Relaxed structures from a DFT study of interstitial H near the interface of amorphous SiO2 on amorphous InGaZnO4 (model 2)

They can include metastable forms and reference structures, such as a clean host or a free molecule. Learned potentials proposed many of the starting structures, and made any amorphous part.

A periodic cell (Ga20HIn20O150Si35Zn20, charge -1), relaxed in r2SCAN:
246
Lattice="11 0 0 0 11 0 0 0 26.7144" pbc="T T T"
In 0.063 9.037 0.037
O 6.958 1.44 0.145
In 8.711 6.135 0.109
O 3.477 9.034 0.123
Zn 8.989 1.06 0.176
H 6.462 4.828 0.358
O 6.941 3.983 0.452
Zn 10.661 3.459 0.604
O 6.739 6.903 0.73
O 6.813 9.519 0.974
O 9.757 10.479 0.98
Ga 2.566 10.519 1.1
Zn 2.665 7.534 1.238
O 9.791 7.704 1.218
Zn 6.112 0.327 1.516
O 9.407 2.352 1.67
Zn 2.278 2.559 1.744
O 4.004 6.232 1.661
O 4.242 0.003 1.81
O 1.443 9.164 1.799
O 0.935 4.047 2.001
O 9.02 5.277 2.049
O 1.596 0.837 2.111
In 8.542 9.181 2.279
Zn 10.521 0.742 2.429
Zn 10.742 6.44 2.393
In 7.893 3.401 2.643
In 5.719 6.734 2.628
O 3.584 3.332 2.842
O 1.528 6.812 2.902
O 6.547 1.839 3.17
In 2.897 5.236 3.198
O 7.511 7.633 3.46
Ga 4.5 10.212 3.485
O 8.908 10.813 3.522
O 6.726 5.044 3.616
Ga 1.601 8.564 3.636
O 3.506 8.699 3.701
O 6.323 10.173 3.721
Ga 8.484 5.95 3.834
In 0.102 3.648 3.888
Zn 4.771 2.351 3.965
O 0.129 1.634 4.193
Zn 1.876 0.804 4.251
O 9.111 4.047 4.384
O 4.44 6.253 4.429
O 10.096 6.682 4.372
O 3.817 0.611 4.48
Ga 7.319 0.63 4.456
O 0.887 10.003 4.603
Zn 10.065 0.1 5.138
O 1.615 4.651 5.079
Zn 6.872 8.662 5.127
Ga 5.729 5.12 5.322
O 4.577 3.597 5.54
Ga 3.695 7.703 5.473
O 1.772 7.777 5.534
O 8.607 1.362 5.617
O 5.012 9.014 5.949
Ga 2.793 3.593 6.14
In 0.248 6.321 6.132
O 6.643 6.73 6.116
O 8.294 9.578 6.092
O 6.161 0.955 6.187
O 2.347 1.781 6.278
In 9.027 3.25 6.425
O 7.023 4.218 6.415
In 4.268 0.083 6.509
Ga 1.065 9.475 6.46
O 10.962 10.974 6.919
O 3.967 6.673 7.046
O 9.532 5.307 7.133
Zn 7.854 0.388 7.283
Zn 6.137 2.672 7.268
Ga 7.715 5.795 7.333
O 2.668 9.873 7.26
Ga 0.88 1.475 7.423
O 10.888 3.02 7.416
O 10.855 8.309 7.445
Zn 5.558 7.752 7.492
Ga 9.037 8.835 7.574
O 2.84 4.096 7.896
O 8.036 2.257 8.127
O 1.069 6.084 8.21
Ga 2.97 5.933 8.376
O 8.18 7.409 8.369
O 4.415 0.615 8.579
Zn 10.983 4.504 8.675
O 8.369 10.13 8.78
Zn 3.34 2.484 8.873
O 5.413 3.044 9.016
O 1.656 1.421 9.097
O 7.179 5.24 9.082
O 5.408 8.74 9.06
Ga 0.661 7.806 9.232
In 3.523 9.709 9.171
O 2.576 7.74 9.569
Ga 8.592 2.697 9.809
O 4.156 5.734 9.829
Ga 8.705 6.171 9.822
Ga 5.645 4.629 9.931
O 0.515 9.57 10.031
Zn 9.848 10.564 9.996
O 9.949 1.5 10.178
O 9.482 4.379 10.163
O 10.322 7.067 10.248
In 7.045 8.949 10.284
In 5.264 1.315 10.435
Ga 0.682 1.99 10.525
O 3.682 2.631 10.852
O 1.034 3.804 10.856
O 7.357 2.155 11.111
Ga 3.691 7.087 11.13
O 3.503 10.603 11.065
O 7.88 7.122 11.193
O 6.111 10.608 11.345
O 8.756 9.742 11.519
Ga 2.74 3.916 11.656
In 1.575 10.114 11.745
O 5.892 4.731 11.772
Zn 10.571 4.675 11.916
O 5.295 7.848 11.882
O 0.897 1.094 12.108
O 2.968 5.69 12.241
In 9.664 7.946 12.246
O 2.709 8.277 12.297
In 7.691 0.413 12.411
Zn 6.914 3.379 12.678
In 4.426 9.652 12.746
In 6.687 6.412 12.775
O 10.77 6.294 12.871
Zn 1.464 7.039 13.152
O 0.3 9.066 13.318
O 2.619 3.409 13.435
O 6.222 1.807 13.506
O 10.343 3.453 13.629
O 8.072 4.724 13.558
O 8.165 7.585 13.848
O 2.434 10.512 13.816
O 8.985 0.728 13.892
In 0.972 2.1 13.89
In 3.488 5.08 14.247
O 5.579 10.452 14.246
O 5.297 6.216 14.439
Si 1.139 9.857 14.495
Si 9.176 4.088 14.588
Si 5.632 0.974 14.772
O 0.173 0.063 15.041
O 2.175 6.49 15.07
O 4.182 1.555 15.236
Si 9.533 10.985 15.179
Si 8.17 8.11 15.373
O 8.97 9.498 15.379
O 8.307 3.033 15.473
O 1.653 2.476 15.745
Si 5.311 7.234 15.732
O 4.03 8.223 15.653
O 9.86 5.011 15.763
O 6.609 8.15 15.835
O 1.445 8.909 15.766
Si 2.518 7.746 16.045
O 6.604 1.145 16.082
Si 3.182 2.42 16.136
O 3.89 3.994 16.174
O 9.196 0.788 16.538
Si 7.989 1.857 16.525
O 8.871 7.234 16.523
O 5.12 6.223 16.99
Si 9.4 5.829 17.082
Si 4.662 4.746 17.443
O 2.522 7.449 17.624
O 3.192 1.942 17.672
O 5.919 3.886 17.898
O 8.239 5.069 17.921
O 7.974 2.424 18.044
O 10.562 6.152 18.165
O 0.75 0.782 18.381
Si 7.405 3.841 18.544
O 3.649 4.831 18.675
Si 2.026 1.763 18.767
O 1.414 3.184 19.238
Si 2.555 7.896 19.173
O 9.853 9.757 19.223
O 2.958 9.445 19.381
Si 10.84 0.042 19.517
Si 10.851 6.532 19.717
O 1.115 7.529 19.785
O 2.877 1.06 19.962
O 3.626 7.049 20.021
O 7.376 3.914 20.16
Si 3.8 5.46 20.166
O 9.901 1.126 20.297
O 9.679 7.412 20.437
O 0.134 5.133 20.508
Si 2.534 10.57 20.478
Si 1.269 3.975 20.645
Si 9.281 8.98 20.577
O 0.937 10.489 20.588
O 5.264 5.291 20.762
O 7.689 9.03 20.942
O 2.661 4.722 21.039
Si 6.467 4.442 21.398
Si 9.36 0.594 21.74
O 0.985 2.824 21.744
O 7.736 0.529 21.833
O 9.802 9.986 21.8
O 3.171 10.369 21.918
O 5.782 3.201 22.173
Si 7.229 10.001 22.193
O 5.643 9.832 22.299
O 7.277 5.385 22.402
O 9.985 1.542 22.882
Si 4.362 10.54 22.972
Si 0.433 2.238 23.139
O 4.78 1.061 23.285
O 9.64 5.011 23.395
O 8.73 7.401 23.39
Si 5.204 2.583 23.528
Si 8.261 5.854 23.599
O 7.849 9.764 23.683
O 1.311 1.149 23.973
O 3.858 3.324 24.099
O 0.485 3.463 24.174
O 0.981 5.997 24.223
O 3.856 9.87 24.334
Si 8.846 8.684 24.379
Si 10.82 4.887 24.471
O 6.364 2.746 24.671
O 3.269 7.31 24.79
O 10.308 9.129 24.815
O 7.686 5.625 25.067
Si 2.079 6.362 25.361
Si 3.998 8.65 25.374
O 5.588 8.362 25.481
Si 1.132 1.212 25.607
Si 3.352 3.46 25.635
O 8.139 8.261 25.811
O 2.743 4.93 25.874
O 10.32 4.907 26.028
O 10.7 1.773 26.109
O 2.262 2.34 26.169
O 1.513 10.777 26.239
Si 6.222 2.762 26.283
O 1.322 7.144 26.549
O 4.639 3.046 26.572
Si 6.717 8.31 26.607

A periodic cell (Ga20HIn20O150Si35Zn20, charge +1), relaxed in r2SCAN:
246
Lattice="11 0 0 0 11 0 0 0 26.7144" pbc="T T T"
In 0.027 9.05 0.046
O 6.923 1.434 0.137
In 8.762 6.13 0.113
O 3.496 9.045 0.138
Zn 8.989 1.099 0.194
H 6.556 4.843 0.39
O 6.965 3.96 0.508
Zn 10.684 3.461 0.621
O 6.744 6.787 0.735
O 6.729 9.379 0.95
Zn 5.887 0.103 1
O 9.703 10.493 0.988
Ga 2.523 10.516 1.11
Zn 2.661 7.542 1.228
O 9.758 7.741 1.257
O 9.418 2.373 1.705
Zn 2.3 2.555 1.732
O 4.008 6.255 1.677
O 4.209 0.039 1.797
O 1.423 9.164 1.815
O 0.956 4.059 2.024
O 1.589 0.845 2.137
O 9.06 5.3 2.079
In 8.478 9.236 2.279
Zn 10.752 6.512 2.41
Zn 10.519 0.744 2.452
In 5.735 6.725 2.632
In 7.915 3.438 2.671
O 3.534 3.335 2.912
O 1.542 6.831 2.922
In 2.895 5.255 3.202
O 6.587 2.012 3.369
O 7.508 7.661 3.454
Ga 4.557 10.273 3.478
O 8.933 10.835 3.536
O 6.765 5.091 3.646
Ga 1.639 8.591 3.648
O 3.541 8.758 3.704
O 6.367 10.203 3.742
Ga 8.506 5.986 3.846
In 0.111 3.639 3.875
Zn 4.79 2.406 4.011
O 0.14 1.646 4.221
Zn 1.898 0.833 4.277
O 9.161 4.076 4.407
O 4.457 6.284 4.415
O 10.107 6.721 4.391
O 3.85 0.639 4.493
Ga 7.34 0.687 4.463
O 0.916 10.02 4.615
O 1.573 4.674 5.087
Zn 6.896 8.706 5.137
Zn 10.067 0.092 5.164
Ga 5.733 5.155 5.344
Ga 3.72 7.735 5.469
O 1.794 7.784 5.535
O 4.549 3.671 5.561
O 8.637 1.377 5.651
O 5.041 9.031 5.957
O 6.659 6.752 6.109
O 8.346 9.585 6.083
O 6.188 0.97 6.225
Ga 2.772 3.636 6.156
In 0.241 6.357 6.16
O 2.342 1.823 6.259
In 9.046 3.274 6.448
O 7.033 4.233 6.409
In 4.309 0.088 6.52
Ga 1.091 9.498 6.467
O 10.989 10.991 6.925
O 3.992 6.676 7.022
O 9.541 5.338 7.074
Zn 7.885 0.411 7.308
Zn 6.174 2.69 7.288
Ga 7.738 5.816 7.32
O 2.702 9.884 7.252
Ga 0.888 1.504 7.42
O 10.912 3.06 7.428
O 10.874 8.328 7.433
Zn 5.579 7.759 7.496
Ga 9.051 8.852 7.587
O 2.812 4.132 7.913
O 8.055 2.288 8.141
O 1.073 6.102 8.193
Ga 2.983 5.983 8.373
O 8.199 7.415 8.352
O 4.426 0.635 8.582
Zn 0.114 4.47 8.774
O 8.375 10.14 8.781
Zn 3.352 2.513 8.872
O 5.408 3.074 9.007
O 5.421 8.761 9.046
O 1.678 1.44 9.081
O 7.203 5.247 9.058
Ga 0.666 7.83 9.234
In 3.539 9.73 9.178
O 2.58 7.755 9.536
Ga 8.608 2.706 9.83
O 4.188 5.777 9.806
Ga 8.72 6.178 9.816
Ga 5.666 4.658 9.92
O 0.507 9.59 10.024
Zn 9.825 10.576 10.037
O 9.974 1.512 10.152
O 9.498 4.39 10.159
O 10.326 7.085 10.229
In 7.02 8.946 10.322
In 5.279 1.352 10.439
Ga 0.706 1.983 10.521
O 3.684 2.644 10.846
O 1.041 3.825 10.787
O 7.358 2.155 11.107
Ga 3.714 7.09 11.136
O 3.491 10.604 11.061
O 7.883 7.12 11.181
O 6.091 10.633 11.317
O 8.724 9.742 11.527
Ga 2.737 3.926 11.651
O 5.918 4.746 11.747
In 1.568 10.118 11.743
Zn 10.569 4.664 11.929
O 5.317 7.882 11.864
O 0.917 1.109 12.104
O 2.996 5.689 12.23
In 9.661 7.949 12.254
O 2.714 8.271 12.271
In 7.623 0.396 12.465
Zn 6.934 3.396 12.676
O 10.789 6.303 12.838
In 6.696 6.416 12.782
In 4.397 9.657 12.768
Zn 1.477 7.041 13.163
O 0.305 9.071 13.292
O 2.576 3.425 13.417
O 6.191 1.848 13.493
O 8.089 4.742 13.533
O 10.344 3.468 13.614
O 8.173 7.588 13.835
O 2.445 10.491 13.8
O 8.998 0.738 13.857
In 0.952 2.1 13.905
O 5.628 10.485 14.188
In 3.471 5.066 14.268
O 5.28 6.216 14.409
Si 1.138 9.855 14.485
Si 9.179 4.105 14.585
Si 5.626 1 14.767
O 0.175 0.073 15.006
O 2.171 6.496 15.064
O 4.163 1.536 15.232
Si 9.53 10.997 15.158
O 8.966 9.51 15.344
O 8.303 3.042 15.446
Si 8.17 8.117 15.365
O 4.024 8.232 15.614
O 1.653 2.48 15.743
Si 5.301 7.235 15.709
O 9.857 5.029 15.754
O 6.601 8.15 15.796
O 1.432 8.906 15.751
Si 2.518 7.756 16.044
O 6.606 1.165 16.062
Si 3.178 2.409 16.15
O 3.892 3.981 16.168
O 9.198 0.804 16.51
Si 7.992 1.875 16.515
O 8.869 7.247 16.515
O 5.102 6.222 16.959
Si 9.398 5.843 17.084
Si 4.66 4.748 17.441
O 2.537 7.483 17.622
O 3.185 1.931 17.681
O 5.922 3.895 17.892
O 8.236 5.081 17.916
O 7.981 2.439 18.03
O 10.561 6.162 18.163
O 0.748 0.778 18.401
Si 7.406 3.851 18.544
O 3.645 4.837 18.667
Si 2.025 1.759 18.787
O 1.413 3.183 19.248
Si 2.559 7.908 19.183
O 9.855 9.759 19.243
O 2.962 9.453 19.417
Si 10.84 0.043 19.541
Si 10.852 6.536 19.719
O 1.117 7.531 19.78
O 2.878 1.065 19.985
O 3.631 7.052 20.018
O 7.375 3.914 20.161
Si 3.798 5.463 20.162
O 9.897 1.121 20.328
O 9.68 7.409 20.445
O 0.133 5.136 20.511
Si 2.531 10.579 20.509
Si 1.27 3.981 20.649
Si 9.281 8.975 20.589
O 0.933 10.498 20.62
O 5.263 5.288 20.758
O 2.663 4.726 21.04
O 7.686 9.027 20.951
Si 6.459 4.436 21.396
Si 9.367 0.582 21.77
O 0.99 2.838 21.764
O 9.796 9.97 21.829
O 7.745 0.523 21.887
O 3.154 10.397 21.963
O 5.768 3.196 22.179
Si 7.223 9.993 22.199
O 5.633 9.851 22.294
O 7.257 5.365 22.428
O 10.005 1.523 22.915
Si 4.367 10.557 22.988
Si 0.449 2.232 23.148
O 4.788 1.069 23.347
O 9.615 4.935 23.419
O 8.76 7.348 23.413
Si 5.197 2.599 23.541
Si 8.254 5.81 23.615
O 7.811 9.704 23.7
O 1.328 1.149 24.002
O 3.847 3.336 24.124
O 0.508 3.445 24.209
O 0.929 6.001 24.243
Si 8.835 8.647 24.375
O 3.902 9.879 24.37
Si 10.806 4.855 24.48
O 6.353 2.794 24.693
O 3.19 7.33 24.793
O 10.278 9.127 24.841
O 7.699 5.597 25.1
Si 2.025 6.365 25.375
Si 3.975 8.63 25.371
O 5.544 8.225 25.474
Si 1.132 1.222 25.623
Si 3.34 3.48 25.651
O 8.128 8.198 25.817
O 2.708 4.941 25.899
O 10.33 4.889 26.053
O 10.706 1.782 26.152
O 2.267 2.341 26.217
Si 6.209 2.796 26.297
O 1.487 10.777 26.262
O 4.629 3.082 26.605
O 1.284 7.146 26.583
Si 6.691 8.164 26.568

A periodic cell (Ga20HIn20O150Si35Zn20, charge +1), relaxed in r2SCAN:
246
Lattice="11 0 0 0 11 0 0 0 26.7144" pbc="T T T"
In 8.438 5.846 0.104
In 0.005 9.037 0.067
O 7.036 1.488 0.168
O 3.537 9.014 0.171
Zn 9.078 1.187 0.252
O 7.282 3.984 0.54
Zn 10.767 3.558 0.618
O 6.696 6.926 0.751
O 6.809 9.505 0.892
Zn 5.936 0.206 0.981
O 9.766 10.561 1.008
Ga 2.576 10.489 1.108
Zn 2.653 7.52 1.235
O 9.714 7.816 1.284
Zn 2.308 2.491 1.66
O 3.938 6.169 1.705
O 4.257 0.059 1.776
O 9.612 2.459 1.835
H 4.408 3.604 1.843
O 1.437 9.172 1.809
O 1.128 4.029 2.059
O 9.1 5.344 2.116
O 1.671 0.819 2.205
In 8.478 9.244 2.261
Zn 10.673 6.62 2.41
Zn 10.588 0.701 2.469
O 3.831 3.354 2.59
In 7.909 3.459 2.576
In 5.702 6.688 2.589
O 1.474 6.846 2.93
In 2.807 5.252 3.238
O 6.627 1.99 3.314
O 7.459 7.654 3.452
Ga 4.568 10.276 3.452
O 8.94 10.819 3.542
O 6.728 5.073 3.621
Ga 1.625 8.596 3.638
O 3.526 8.781 3.703
In 10.995 3.577 3.754
O 6.366 10.203 3.755
Ga 8.463 5.996 3.854
Zn 4.881 2.333 4.058
Zn 1.899 0.8 4.321
O 0.149 1.621 4.252
Ga 7.379 0.673 4.419
O 9.114 4.084 4.416
O 4.42 6.297 4.397
O 10.041 6.759 4.443
O 3.864 0.654 4.473
O 0.905 10.008 4.625
O 1.571 4.574 4.963
Zn 6.882 8.69 5.116
Zn 10.064 0.081 5.17
Ga 5.693 5.152 5.309
O 4.434 3.701 5.365
Ga 3.705 7.739 5.465
O 1.777 7.767 5.538
O 8.624 1.362 5.65
O 5.029 9.028 5.959
Ga 2.722 3.597 6.121
O 6.64 6.733 6.09
O 8.308 9.585 6.096
O 6.156 1.002 6.214
In 0.179 6.374 6.163
O 2.345 1.776 6.269
In 9.027 3.265 6.429
O 6.95 4.208 6.406
In 4.302 0.077 6.517
Ga 1.076 9.477 6.472
O 10.972 10.969 6.936
O 3.986 6.669 7.013
O 9.497 5.309 7.105
O 2.689 9.871 7.245
Zn 7.863 0.388 7.286
Zn 6.197 2.654 7.346
Ga 7.685 5.786 7.316
Ga 0.868 1.486 7.418
O 10.915 3.057 7.388
O 10.845 8.312 7.434
Zn 5.573 7.753 7.485
Ga 9.019 8.838 7.589
O 2.842 4.115 7.859
O 8.062 2.277 8.135
O 1.054 6.072 8.159
Ga 2.966 5.963 8.346
O 8.161 7.398 8.341
O 4.414 0.618 8.581
Zn 0.041 4.47 8.743
O 8.352 10.13 8.783
Zn 3.337 2.504 8.858
O 5.392 3.049 9.03
O 5.401 8.739 9.046
O 1.663 1.439 9.075
O 7.165 5.233 9.058
Ga 0.647 7.817 9.23
In 3.524 9.713 9.17
O 2.555 7.736 9.516
Ga 8.591 2.689 9.836
O 4.146 5.747 9.802
Ga 8.69 6.166 9.804
Ga 5.635 4.643 9.928
O 0.487 9.575 10.022
Zn 9.808 10.569 10.032
O 9.966 1.504 10.141
O 9.472 4.379 10.15
O 10.304 7.062 10.209
In 7 8.936 10.319
In 5.229 1.327 10.462
Ga 0.695 1.987 10.517
O 3.644 2.637 10.838
O 1.022 3.827 10.782
O 7.341 2.14 11.106
Ga 3.691 7.077 11.125
O 3.481 10.601 11.052
O 7.865 7.111 11.172
O 6.073 10.616 11.32
O 8.708 9.733 11.521
Ga 2.715 3.93 11.649
In 1.553 10.117 11.734
O 5.892 4.736 11.752
Zn 10.557 4.668 11.916
O 5.295 7.867 11.855
O 0.905 1.107 12.097
O 2.974 5.691 12.233
In 9.645 7.944 12.245
O 2.695 8.269 12.251
In 7.603 0.385 12.463
Zn 6.922 3.388 12.674
O 10.777 6.306 12.826
In 6.68 6.408 12.776
In 4.379 9.64 12.767
Zn 1.46 7.05 13.171
O 0.298 9.062 13.289
O 2.564 3.425 13.415
O 6.159 1.842 13.477
O 8.081 4.744 13.513
O 10.336 3.474 13.599
O 8.994 0.746 13.832
O 8.157 7.584 13.823
O 2.439 10.483 13.787
In 0.938 2.103 13.897
O 5.611 10.48 14.182
In 3.452 5.071 14.268
O 5.268 6.216 14.403
Si 1.131 9.854 14.477
Si 9.17 4.111 14.569
Si 5.604 0.996 14.758
O 0.166 0.075 14.986
Si 9.521 0.001 15.134
O 2.162 6.509 15.073
O 4.145 1.53 15.233
O 8.947 9.518 15.312
O 8.289 3.043 15.417
Si 8.163 8.119 15.351
O 4.021 8.24 15.597
O 1.635 2.477 15.736
O 9.849 5.032 15.74
Si 5.292 7.235 15.702
O 6.598 8.142 15.795
O 1.428 8.918 15.75
O 6.597 1.164 16.043
Si 2.517 7.772 16.049
Si 3.159 2.41 16.145
O 3.874 3.983 16.156
O 9.191 0.808 16.484
Si 7.983 1.877 16.489
O 8.886 7.262 16.495
O 5.079 6.224 16.95
Si 9.397 5.852 17.071
Si 4.644 4.747 17.43
O 2.554 7.525 17.63
O 3.168 1.949 17.679
O 5.913 3.896 17.864
O 8.219 5.093 17.881
O 7.98 2.446 17.999
O 10.551 6.168 18.161
O 0.75 0.783 18.423
Si 7.4 3.856 18.51
O 3.631 4.833 18.658
Si 2.022 1.772 18.799
Si 2.575 7.923 19.2
O 1.399 3.187 19.27
O 9.868 9.78 19.275
O 2.99 9.458 19.471
Si 10.859 0.055 19.581
Si 10.851 6.549 19.716
O 1.125 7.535 19.775
O 2.895 1.085 19.983
O 3.646 7.045 20.015
O 7.382 3.903 20.121
Si 3.795 5.454 20.156
O 9.929 1.138 20.376
O 9.684 7.425 20.444
O 0.124 5.151 20.511
Si 2.562 10.608 20.54
Si 9.29 8.989 20.617
Si 1.258 3.997 20.664
O 5.254 5.24 20.743
O 0.964 10.514 20.651
O 2.654 4.742 21.042
O 7.698 9.052 20.983
Si 6.502 4.455 21.367
Si 9.4 0.587 21.816
O 0.985 2.877 21.802
O 7.777 0.541 21.926
O 9.823 9.974 21.856
O 3.199 10.49 21.994
O 5.897 3.23 22.234
Si 7.244 10.014 22.24
O 7.338 5.468 22.278
O 5.653 9.877 22.347
O 10.051 1.508 22.972
Si 4.403 10.615 23.038
Si 0.47 2.267 23.193
O 4.885 1.109 23.413
O 9.619 4.969 23.42
O 8.834 7.393 23.387
Si 8.265 5.871 23.536
Si 5.339 2.634 23.603
O 7.844 9.724 23.731
O 1.406 1.224 24.038
O 3.996 3.391 24.181
O 0.483 3.475 24.258
O 0.947 6.008 24.268
Si 8.88 8.663 24.39
O 3.883 9.934 24.403
Si 10.788 4.895 24.504
O 6.491 2.832 24.746
O 3.223 7.359 24.8
O 10.315 9.178 24.853
O 7.574 5.632 24.951
Si 2.058 6.388 25.379
O 5.59 8.334 25.445
Si 4.005 8.664 25.379
Si 1.249 1.274 25.659
Si 3.497 3.554 25.7
O 8.17 8.173 25.803
O 2.762 4.972 25.912
O 10.261 4.933 26.066
O 10.851 1.852 26.248
O 2.444 2.366 26.252
O 1.573 10.82 26.279
Si 6.428 2.944 26.359
Si 6.739 8.266 26.544
O 1.302 7.154 26.586
O 4.811 3.248 26.676

A periodic cell (Ga20HIn20O150Si35Zn20, charge +1), relaxed in r2SCAN:
246
Lattice="11 0 0 0 11 0 0 0 26.7144" pbc="T T T"
O 6.988 1.466 0.15
In 8.389 5.797 0.083
In 10.964 9.07 0.071
Zn 9.023 1.189 0.239
O 3.495 9.034 0.18
O 7.233 3.965 0.523
Zn 10.721 3.536 0.622
H 4.151 5.672 0.823
O 6.646 6.903 0.766
O 6.794 9.486 0.934
Zn 5.912 0.194 1.001
O 9.728 10.576 1.005
Ga 2.53 10.546 1.124
Zn 2.567 7.609 1.235
O 9.741 7.835 1.32
O 3.985 6.216 1.607
Zn 2.357 2.566 1.714
O 4.227 0.068 1.78
O 9.542 2.442 1.814
O 1.395 9.215 1.83
O 1.016 4.092 2.043
O 9.066 5.341 2.082
O 1.625 0.882 2.173
Zn 10.725 6.564 2.348
In 8.5 9.259 2.29
Zn 10.553 0.74 2.464
In 7.86 3.449 2.573
In 5.784 6.716 2.662
O 3.644 3.42 2.78
O 1.564 6.845 2.87
O 6.576 2.008 3.346
In 2.773 5.195 3.288
O 7.518 7.663 3.492
Ga 4.559 10.29 3.457
O 6.743 5.087 3.643
Ga 1.622 8.604 3.648
O 3.54 8.762 3.643
O 8.921 10.853 3.552
In 10.987 3.593 3.776
Ga 8.52 5.972 3.847
O 6.358 10.206 3.759
Zn 4.779 2.424 3.966
Zn 1.895 0.836 4.292
O 0.14 1.638 4.262
O 4.421 6.301 4.314
O 9.095 4.082 4.404
O 10.133 6.707 4.376
O 3.847 0.656 4.476
Ga 7.334 0.703 4.451
O 0.913 10.026 4.624
O 1.511 4.619 5.061
Zn 6.88 8.717 5.136
Zn 10.049 0.1 5.171
Ga 5.693 5.146 5.327
Ga 3.703 7.738 5.429
O 4.464 3.707 5.483
O 1.784 7.771 5.499
O 8.617 1.382 5.66
O 5.008 9.025 5.938
In 0.211 6.336 6.149
O 6.607 6.736 6.096
O 8.325 9.584 6.092
O 6.167 0.97 6.228
Ga 2.72 3.614 6.157
O 2.339 1.794 6.28
In 9.026 3.278 6.443
O 6.975 4.216 6.406
In 4.283 0.097 6.508
Ga 1.069 9.493 6.466
O 10.962 10.978 6.935
O 3.967 6.635 6.959
O 9.495 5.333 7.056
O 2.685 9.871 7.238
Zn 7.87 0.396 7.301
Zn 6.18 2.663 7.311
Ga 7.691 5.802 7.306
Ga 0.86 1.492 7.422
O 10.899 3.057 7.428
O 10.858 8.313 7.418
Zn 5.534 7.746 7.475
Ga 9.033 8.837 7.584
O 2.79 4.117 7.907
O 8.046 2.279 8.14
O 1.053 6.084 8.166
Ga 2.968 5.975 8.342
O 8.17 7.401 8.338
O 4.407 0.624 8.575
Zn 0.125 4.447 8.789
O 8.356 10.124 8.781
Zn 3.333 2.494 8.862
O 5.384 3.058 9.008
O 7.183 5.229 9.049
O 5.395 8.741 9.029
O 1.659 1.422 9.078
Ga 0.649 7.817 9.217
In 3.52 9.722 9.164
O 2.563 7.738 9.502
Ga 8.593 2.694 9.831
O 4.178 5.775 9.774
Ga 8.704 6.161 9.796
Ga 5.647 4.646 9.911
O 0.491 9.575 10.012
Zn 9.806 10.562 10.034
O 9.957 1.497 10.15
O 9.481 4.377 10.154
O 10.31 7.068 10.207
In 7.002 8.927 10.303
In 5.253 1.337 10.441
Ga 0.688 1.968 10.516
O 3.654 2.626 10.839
O 1.022 3.815 10.768
O 3.475 10.594 11.048
O 7.338 2.14 11.101
Ga 3.7 7.075 11.113
O 7.867 7.103 11.162
O 6.074 10.614 11.3
O 8.705 9.725 11.519
Ga 2.716 3.915 11.641
O 5.893 4.732 11.738
In 1.552 10.106 11.729
O 5.301 7.867 11.844
Zn 10.546 4.656 11.917
O 0.903 1.097 12.097
O 2.983 5.678 12.211
In 9.642 7.934 12.238
O 2.697 8.257 12.241
In 7.599 0.378 12.455
Zn 6.913 3.383 12.668
O 10.776 6.294 12.821
In 6.678 6.403 12.765
In 4.38 9.638 12.752
Zn 1.46 7.039 13.155
O 0.295 9.051 13.28
O 2.547 3.422 13.407
O 6.154 1.836 13.473
O 8.073 4.736 13.51
O 10.327 3.464 13.596
O 8.987 0.737 13.828
O 8.154 7.574 13.817
O 2.436 10.469 13.783
In 0.926 2.092 13.894
O 5.611 10.472 14.17
In 3.448 5.062 14.256
O 5.261 6.208 14.392
Si 1.126 9.842 14.47
Si 9.16 4.101 14.566
Si 5.599 0.987 14.751
O 0.159 0.062 14.979
O 2.157 6.497 15.059
Si 9.514 10.99 15.128
O 4.138 1.516 15.229
Si 8.156 8.108 15.345
O 8.938 9.508 15.308
O 8.279 3.032 15.412
O 4.014 8.227 15.598
O 1.626 2.461 15.731
O 9.838 5.02 15.739
Si 5.284 7.223 15.694
O 1.419 8.904 15.743
O 6.59 8.129 15.787
O 6.591 1.15 16.037
Si 2.508 7.758 16.041
Si 3.15 2.394 16.14
O 3.862 3.968 16.148
O 9.186 0.799 16.479
Si 7.976 1.865 16.483
O 8.877 7.252 16.491
O 5.073 6.207 16.94
Si 9.379 5.84 17.068
Si 4.63 4.733 17.421
O 2.535 7.506 17.621
O 3.152 1.932 17.675
O 5.894 3.875 17.86
O 8.194 5.083 17.869
O 7.97 2.434 17.992
O 10.527 6.151 18.165
O 0.728 0.767 18.42
Si 7.383 3.842 18.502
O 3.612 4.825 18.645
Si 2.002 1.755 18.793
Si 2.55 7.909 19.19
O 1.382 3.172 19.261
O 9.842 9.762 19.277
O 2.963 9.446 19.458
Si 10.833 0.039 19.577
Si 10.831 6.536 19.718
O 1.1 7.526 19.767
O 2.872 1.068 19.981
O 3.619 7.033 20.01
O 7.366 3.889 20.113
Si 3.777 5.443 20.143
O 9.9 1.121 20.369
O 0.112 5.138 20.512
O 9.665 7.409 20.453
Si 2.535 10.59 20.534
Si 9.268 8.974 20.622
O 0.938 10.498 20.647
Si 1.245 3.98 20.657
O 5.242 5.24 20.722
O 2.643 4.721 21.032
O 7.676 9.032 20.994
Si 6.482 4.449 21.352
Si 9.373 0.575 21.811
O 0.968 2.858 21.792
O 7.75 0.525 21.928
O 9.798 9.962 21.86
O 3.171 10.459 21.989
O 5.863 3.234 22.223
Si 7.219 9.998 22.247
O 7.322 5.462 22.26
O 5.628 9.862 22.35
O 10.021 1.504 22.961
Si 4.375 10.609 23.028
Si 0.445 2.253 23.182
O 4.845 1.11 23.379
O 9.599 4.973 23.415
O 8.799 7.386 23.394
Si 8.236 5.863 23.527
Si 5.298 2.633 23.587
O 7.808 9.711 23.745
O 1.37 1.209 24.035
O 3.944 3.384 24.156
O 0.46 3.467 24.242
O 0.949 5.977 24.272
Si 8.844 8.65 24.403
O 3.866 9.944 24.408
Si 10.765 4.883 24.499
O 6.45 2.818 24.731
O 3.203 7.371 24.814
O 7.526 5.619 24.933
O 10.278 9.168 24.858
Si 2.042 6.387 25.381
Si 3.979 8.683 25.392
O 5.56 8.341 25.484
Si 1.2 1.279 25.657
Si 3.462 3.528 25.685
O 8.141 8.149 25.823
O 2.812 5 25.944
O 10.23 4.923 26.054
O 10.791 1.848 26.223
O 2.379 2.385 26.238
Si 6.373 2.921 26.348
O 1.531 10.824 26.279
O 4.767 3.227 26.644
O 1.271 7.141 26.584
Si 6.717 8.262 26.575
